Computed properties of Ba2Ca2Sn2AsP3 (Cm)

Ba2Ca2Sn2AsP3 was modelled from BaCaCdAs2 (Cmc21; itself a constructed crystal) by replacing Cd by Sn, then replacing 75% of the As by P in an ordered pattern.

The geometry is from HSE06 (VASP, 520 eV cutoff) under symmetry constraints. Values from r2SCAN (VASP) and the machine-learned potential MACE-MPA-0 follow a separate relaxation.

Computing times, on virtual CPUs of a shared Intel Xeon server
Method | k-points | One run
HSE06 (VASP) | 3×2×3 | 3.9 min on 16 CPUs
r2SCAN (VASP) | 6×3×6 | 5 min on 4 CPUs
MACE-MPA-0 | n/a | under 1 s on 1 CPU
One run is the wall time to compute the 10-atom cell from scratch, at fixed geometry with those k-points, plus any analysis of its bands, orbitals and charges, which differs between methods. Semilocal runs correct the energies, forces and stresses of HSE06 (VASP) for a coarse k-mesh, and a single run's time leaves them out.

The formation energy's elemental references include orthorhombic P. The HSE06 k-mesh is coarse, which can put its gap about 0.1 eV off.

Property | Method and value
Band gap (eV) | HSE06 gives 1.14, r2SCAN gives 0.77
Formation energy (eV/atom) | HSE06 gives −0.918, r2SCAN gives −0.994, MACE-MPA-0 gives −0.832
Volume per atom (Å³) | HSE06 gives 28.96, r2SCAN gives 29.10, MACE-MPA-0 gives 29.22
Bulk modulus (GPa) | MACE-MPA-0 gives 39

In HSE06 the gap is indirect; the valence edge is mainly As p and P p. Local-orbital LDA in the program SIESTA disagrees on the band gap, giving 0.34 eV. PBEsol in the program VASP disagrees on the band gap, giving 0.44 eV.

At 0 K, MACE-MPA-0 finds no imaginary vibration in a supercell of 80 atoms. Its HSE06 energy of mixing from BaCaSnAs2 and BaCaSnP2 in the Cmc21 structure is +7 meV/atom.

The crystal is monoclinic (Cm). Its primitive cell in POSCAR format:
Ba2Ca2Sn2AsP3
1.0
4.0321 0 0
0 0.0017 8.1789
2.0161 -8.7822 -0.0021
Ca P As Sn Ba
2 3 1 2 2
Direct
0.0235 0.8408 0.953
0.9759 0.3316 0.0483
0.1767 0.9514 0.6467
0.8232 0.4476 0.3535
0.4748 0.0703 0.0505
0.5275 0.5696 0.945
0.3769 0.629 0.2463
0.6212 0.1312 0.7575
0.1803 0.5172 0.6393
0.82 0.0175 0.36